Relaxed structures from a DFT study of the reaction CH3* → CH2* + H* (decomposition of an adsorbed fragment; the group's H moves to a surface Si atom that is two bonds from its site) at two neighbouring atoms of a step's edge (Si-CH3 and bare Si) on otherwise H-covered 4H-SiC(000-1) with bilayer steps

They can include metastable forms and reference structures, such as a clean host or a free molecule. Learned potentials proposed many of the starting structures, and made any amorphous part.

A slab (C81H73Si80, net moment 1 μB), relaxed in r2SCAN+rVV10 with the first 96 atoms held:
234
Lattice="12.2996 0 0 0 21.3035 0 0 0 22.5" pbc="T T F"
H 0 0 6
H 3.075 0 6
H 6.15 0 6
H 9.225 0 6
H 1.537 2.663 6
H 4.612 2.663 6
H 7.687 2.663 6
H 10.762 2.663 6
H 0 5.326 6
H 3.075 5.326 6
H 6.15 5.326 6
H 9.225 5.326 6
H 1.537 7.989 6
H 4.612 7.989 6
H 7.687 7.989 6
H 10.762 7.989 6
H 0 10.652 6
H 3.075 10.652 6
H 6.15 10.652 6
H 9.225 10.652 6
H 1.537 13.315 6
H 4.612 13.315 6
H 7.687 13.315 6
H 10.762 13.315 6
H 0 15.978 6
H 3.075 15.978 6
H 6.15 15.978 6
H 9.225 15.978 6
H 1.537 18.641 6
H 4.612 18.641 6
H 7.687 18.641 6
H 10.762 18.641 6
Si 0 0 7.49
Si 3.075 0 7.49
Si 6.15 0 7.49
Si 9.225 0 7.49
Si 1.537 2.663 7.49
Si 4.612 2.663 7.49
Si 7.687 2.663 7.49
Si 10.762 2.663 7.49
Si 0 5.326 7.49
Si 3.075 5.326 7.49
Si 6.15 5.326 7.49
Si 9.225 5.326 7.49
Si 1.537 7.989 7.49
Si 4.612 7.989 7.49
Si 7.687 7.989 7.49
Si 10.762 7.989 7.49
Si 0 10.652 7.49
Si 3.075 10.652 7.49
Si 6.15 10.652 7.49
Si 9.225 10.652 7.49
Si 1.537 13.315 7.49
Si 4.612 13.315 7.49
Si 7.687 13.315 7.49
Si 10.762 13.315 7.49
Si 0 15.978 7.49
Si 3.075 15.978 7.49
Si 6.15 15.978 7.49
Si 9.225 15.978 7.49
Si 1.537 18.641 7.49
Si 4.612 18.641 7.49
Si 7.687 18.641 7.49
Si 10.762 18.641 7.49
C 0 1.775 8.117
C 3.075 1.775 8.117
C 6.15 1.775 8.117
C 9.225 1.775 8.117
C 1.537 4.438 8.117
C 4.612 4.438 8.117
C 7.687 4.438 8.117
C 10.762 4.438 8.117
C 0 7.101 8.117
C 3.075 7.101 8.117
C 6.15 7.101 8.117
C 9.225 7.101 8.117
C 1.537 9.764 8.117
C 4.612 9.764 8.117
C 7.687 9.764 8.117
C 10.762 9.764 8.117
C 0 12.427 8.117
C 3.075 12.427 8.117
C 6.15 12.427 8.117
C 9.225 12.427 8.117
C 1.537 15.09 8.117
C 4.612 15.09 8.117
C 7.687 15.09 8.117
C 10.762 15.09 8.117
C 0 17.753 8.117
C 3.075 17.753 8.117
C 6.15 17.753 8.117
C 9.225 17.753 8.117
C 1.537 20.416 8.117
C 4.612 20.416 8.117
C 7.687 20.416 8.117
C 10.762 20.416 8.117
Si 0 1.779 10.002
Si 3.074 1.778 10.002
Si 6.15 1.779 10.002
Si 9.225 1.778 10.002
Si 1.538 4.442 9.999
Si 4.611 4.439 9.995
Si 7.689 4.438 9.995
Si 10.763 4.441 9.998
Si 0.001 7.105 10.001
Si 3.073 7.106 9.997
Si 6.15 7.101 10.003
Si 9.227 7.104 9.997
Si 1.535 9.764 9.998
Si 4.619 9.758 10.007
Si 7.683 9.755 10.009
Si 10.762 9.762 9.999
Si -0.001 12.424 9.999
Si 3.075 12.421 9.998
Si 6.15 12.423 9.998
Si 9.224 12.422 9.998
Si 1.538 15.089 10.008
Si 4.612 15.089 10.008
Si 7.687 15.09 10.008
Si 10.762 15.09 10.008
Si 0 17.747 10.013
Si 3.075 17.747 10.014
Si 6.15 17.747 10.014
Si 9.225 17.747 10.014
Si 1.537 20.422 9.986
Si 4.612 20.422 9.986
Si 7.687 20.422 9.986
Si 10.762 20.422 9.986
C 1.537 0.889 10.591
C 4.612 0.889 10.591
C 7.687 0.889 10.591
C 10.763 0.889 10.591
C 0 3.555 10.591
C 3.074 3.554 10.591
C 6.15 3.555 10.59
C 9.225 3.554 10.591
C 1.538 6.218 10.584
C 4.607 6.213 10.572
C 7.692 6.212 10.571
C 10.763 6.216 10.582
C 0 8.875 10.632
C 3.073 8.881 10.623
C 9.226 8.874 10.632
C 1.537 11.535 10.631
C 4.614 11.534 10.63
C 7.686 11.533 10.629
C 10.762 11.535 10.63
C 0 14.196 10.628
C 3.075 14.195 10.628
C 6.15 14.196 10.628
C 9.224 14.195 10.628
C 0 19.537 10.567
C 3.075 19.537 10.567
C 6.15 19.537 10.567
C 9.225 19.537 10.567
C 6.149 8.857 10.667
C 1.537 16.867 10.663
C 4.612 16.867 10.663
C 7.687 16.868 10.663
C 10.762 16.868 10.663
H 1.537 0.883 11.692
H 4.612 0.883 11.692
H 7.687 0.883 11.692
H 10.762 0.883 11.692
H 0 3.559 11.693
H 3.076 3.557 11.692
H 6.15 3.559 11.692
H 9.224 3.557 11.692
H 1.546 6.212 11.685
H 4.585 6.196 11.669
H 7.711 6.19 11.667
H 10.762 6.202 11.682
H 0 19.584 11.661
H 3.075 19.584 11.661
H 6.15 19.584 11.661
H 9.225 19.584 11.661
Si 3.073 8.884 12.503
Si 9.227 8.879 12.512
Si 12.295 8.87 12.513
Si 1.537 11.521 12.52
Si 4.61 11.525 12.517
Si 7.688 11.523 12.519
Si 10.762 11.523 12.52
Si 0 14.179 12.516
Si 3.074 14.178 12.516
Si 6.15 14.178 12.516
Si 9.225 14.179 12.516
Si 6.151 8.852 12.572
Si 1.537 16.847 12.564
Si 4.612 16.846 12.564
Si 7.687 16.847 12.564
Si 10.762 16.848 12.564
H 9.24 7.477 13.037
H 12.288 7.469 13.04
C 1.529 9.738 13.127
C 10.763 9.744 13.12
C 4.61 9.753 13.129
C 7.695 9.752 13.123
C -0.001 12.404 13.118
C 3.073 12.404 13.116
C 6.15 12.404 13.116
C 9.225 12.406 13.115
C 1.537 15.055 13.114
C 4.612 15.054 13.114
C 7.687 15.055 13.114
C 10.762 15.056 13.114
C 0 17.606 13.313
C 3.075 17.605 13.313
C 6.149 17.604 13.313
C 9.224 17.605 13.313
H 0 18.696 13.302
H 3.075 18.695 13.302
H 6.148 18.695 13.301
H 9.224 18.696 13.302
H 6.973 6.582 13.423
H 5.202 6.68 13.467
C 6.126 7.249 13.569
H 1.531 9.741 14.225
H 10.761 9.744 14.22
H 4.588 9.765 14.227
H 7.716 9.763 14.223
H -0.001 12.411 14.218
H 3.075 12.412 14.217
H 6.15 12.411 14.217
H 9.223 12.411 14.216
H 1.537 15.043 14.215
H 4.612 15.042 14.215
H 7.687 15.042 14.215
H 10.762 15.043 14.215
H 0 17.304 14.369
H 3.075 17.303 14.369
H 6.15 17.303 14.369
H 9.225 17.304 14.369
H 6.169 7.591 14.611
